Relaxed surfaces of Mo2OsIrN (Pmma)

Miller indices refer to the conventional cell with roughly a = 18.6 Å, b = 2.8 Å, c = 4.9 Å. A slab's termination, or an adsorbate's site, needn't be the most stable one. Unless it was free, the lattice is the bulk crystal's, which may come from another functional.

A (100) slab (4 Ir, 8 Mo, 4 N and 4 Os atoms), relaxed in RPBE:
20
Lattice="2.8317 0 0 0 4.9124 0 0 0 31.1278" pbc="T T F"
Os 0 1.644 7.386
Ir 1.416 4.087 7.353
Mo 1.416 0.82 9.43
Mo 0 3.273 9.434
N 0 1.641 10.87
N 1.416 4.086 10.87
Mo 1.416 0.82 12.28
Mo 0 3.273 12.278
Os 0 1.637 14.404
Ir 1.416 4.091 14.426
Ir 1.416 0.821 16.702
Os 0 3.275 16.724
Mo 0 1.64 18.85
Mo 1.416 4.092 18.847
N 1.416 0.826 20.258
N 0 3.272 20.258
Mo 0 1.64 21.694
Mo 1.416 4.092 21.698
Os 0 3.268 23.742
Ir 1.416 0.825 23.775

A (100) slab with N added as an adsorbate (8 Ir, 16 Mo, 9 N and 8 Os atoms), relaxed in RPBE with the first 32 atoms held:
41
Lattice="-5.6635 0 0 -2.8317 -4.9124 0 0 0 31.1278" pbc="T T F"
Os -5.663 -3.268 6.136
Os -2.832 -3.268 6.136
Ir -4.248 -0.825 6.103
Ir -1.416 -0.825 6.103
Mo -7.079 -4.092 8.18
Mo -4.248 -4.092 8.18
Mo -5.663 -1.64 8.184
Mo -2.832 -1.64 8.184
N -5.663 -3.272 9.62
N -2.832 -3.272 9.62
N -4.248 -0.826 9.62
N -1.416 -0.826 9.62
Mo -7.079 -4.092 11.03
Mo -4.248 -4.092 11.03
Mo -5.663 -1.64 11.028
Mo -2.832 -1.64 11.028
Os -5.663 -3.275 13.154
Os -2.832 -3.275 13.154
Ir -4.248 -0.821 13.176
Ir -1.416 -0.821 13.176
Ir -7.079 -4.091 15.452
Ir -4.248 -4.091 15.452
Os -5.663 -1.637 15.474
Os -2.832 -1.637 15.474
Mo -5.663 -3.273 17.6
Mo -2.832 -3.273 17.6
Mo -4.248 -0.82 17.597
Mo -1.416 -0.82 17.597
N -7.079 -4.086 19.008
N -4.248 -4.086 19.008
N -5.663 -1.641 19.008
N -2.832 -1.641 19.008
Mo -4.247 -0.824 20.447
Mo -5.666 -3.277 20.451
Mo -2.829 -3.276 20.451
Mo -1.415 -0.823 20.452
Ir -4.248 -4.093 22.529
Ir -7.08 -4 22.579
Os -5.745 -1.693 22.556
Os -2.751 -1.693 22.555
N -4.248 -0.864 23.53

A (100) slab with N added as an adsorbate (8 Ir, 16 Mo, 9 N and 8 Os atoms), relaxed in RPBE with the first 32 atoms held:
41
Lattice="-5.6635 0 0 -2.8317 -4.9124 0 0 0 31.1278" pbc="T T F"
Os -5.663 -3.268 6.136
Os -2.832 -3.268 6.136
Ir -4.248 -0.825 6.103
Ir -1.416 -0.825 6.103
Mo -7.079 -4.092 8.18
Mo -4.248 -4.092 8.18
Mo -5.663 -1.64 8.184
Mo -2.832 -1.64 8.184
N -5.663 -3.272 9.62
N -2.832 -3.272 9.62
N -4.248 -0.826 9.62
N -1.416 -0.826 9.62
Mo -7.079 -4.092 11.03
Mo -4.248 -4.092 11.03
Mo -5.663 -1.64 11.028
Mo -2.832 -1.64 11.028
Os -5.663 -3.275 13.154
Os -2.832 -3.275 13.154
Ir -4.248 -0.821 13.176
Ir -1.416 -0.821 13.176
Ir -7.079 -4.091 15.452
Ir -4.248 -4.091 15.452
Os -5.663 -1.637 15.474
Os -2.832 -1.637 15.474
Mo -5.663 -3.273 17.6
Mo -2.832 -3.273 17.6
Mo -4.248 -0.82 17.597
Mo -1.416 -0.82 17.597
N -7.079 -4.086 19.008
N -4.248 -4.086 19.008
N -5.663 -1.641 19.008
N -2.832 -1.641 19.008
Mo -2.832 -3.268 20.432
Mo -5.664 -3.277 20.454
Mo -4.248 -0.812 20.454
Mo -1.416 -0.812 20.454
Os -5.664 -1.64 22.493
Ir -6.984 -4.144 22.59
Ir -4.343 -4.142 22.59
Os -2.832 -1.546 22.568
N -2.831 -3.24 23.55

A (100) slab with O added as an adsorbate (8 Ir, 16 Mo, 8 N, 1 O and 8 Os atoms), relaxed in RPBE with the first 32 atoms held:
41
Lattice="-5.6635 0 0 -2.8317 -4.9124 0 0 0 31.1278" pbc="T T F"
Os -5.663 -3.268 6.136
Os -2.832 -3.268 6.136
Ir -4.248 -0.825 6.103
Ir -1.416 -0.825 6.103
Mo -7.079 -4.092 8.18
Mo -4.248 -4.092 8.18
Mo -5.663 -1.64 8.184
Mo -2.832 -1.64 8.184
N -5.663 -3.272 9.62
N -2.832 -3.272 9.62
N -4.248 -0.826 9.62
N -1.416 -0.826 9.62
Mo -7.079 -4.092 11.03
Mo -4.248 -4.092 11.03
Mo -5.663 -1.64 11.028
Mo -2.832 -1.64 11.028
Os -5.663 -3.275 13.154
Os -2.832 -3.275 13.154
Ir -4.248 -0.821 13.176
Ir -1.416 -0.821 13.176
Ir -7.079 -4.091 15.452
Ir -4.248 -4.091 15.452
Os -5.663 -1.637 15.474
Os -2.832 -1.637 15.474
Mo -5.663 -3.273 17.6
Mo -2.832 -3.273 17.6
Mo -4.248 -0.82 17.597
Mo -1.416 -0.82 17.597
N -7.079 -4.086 19.008
N -4.248 -4.086 19.008
N -5.663 -1.641 19.008
N -2.832 -1.641 19.008
Mo -4.248 -0.822 20.427
Mo -5.67 -3.277 20.452
Mo -2.825 -3.277 20.452
Mo -1.416 -0.825 20.457
Ir -4.248 -4.09 22.534
Ir -7.079 -3.953 22.594
Os -5.773 -1.706 22.557
Os -2.722 -1.706 22.557
O -4.248 -0.862 23.621

A (100) slab with O added as an adsorbate (8 Ir, 16 Mo, 8 N, 1 O and 8 Os atoms), relaxed in RPBE with the first 32 atoms held:
41
Lattice="-5.6635 0 0 -2.8317 -4.9124 0 0 0 31.1278" pbc="T T F"
Os -5.663 -3.268 6.136
Os -2.832 -3.268 6.136
Ir -4.248 -0.825 6.103
Ir -1.416 -0.825 6.103
Mo -7.079 -4.092 8.18
Mo -4.248 -4.092 8.18
Mo -5.663 -1.64 8.184
Mo -2.832 -1.64 8.184
N -5.663 -3.272 9.62
N -2.832 -3.272 9.62
N -4.248 -0.826 9.62
N -1.416 -0.826 9.62
Mo -7.079 -4.092 11.03
Mo -4.248 -4.092 11.03
Mo -5.663 -1.64 11.028
Mo -2.832 -1.64 11.028
Os -5.663 -3.275 13.154
Os -2.832 -3.275 13.154
Ir -4.248 -0.821 13.176
Ir -1.416 -0.821 13.176
Ir -7.079 -4.091 15.452
Ir -4.248 -4.091 15.452
Os -5.663 -1.637 15.474
Os -2.832 -1.637 15.474
Mo -5.663 -3.273 17.6
Mo -2.832 -3.273 17.6
Mo -4.248 -0.82 17.597
Mo -1.416 -0.82 17.597
N -7.079 -4.086 19.008
N -4.248 -4.086 19.008
N -5.663 -1.641 19.008
N -2.832 -1.641 19.008
Mo -5.658 -3.279 20.449
Mo -2.837 -3.279 20.449
Mo -4.248 -0.812 20.409
Mo -1.416 -0.828 20.46
Ir -7.079 -4.282 22.597
Ir -4.248 -4.095 22.554
Os -5.536 -1.575 22.566
Os -2.96 -1.575 22.566
O -1.416 -2.444 23.562
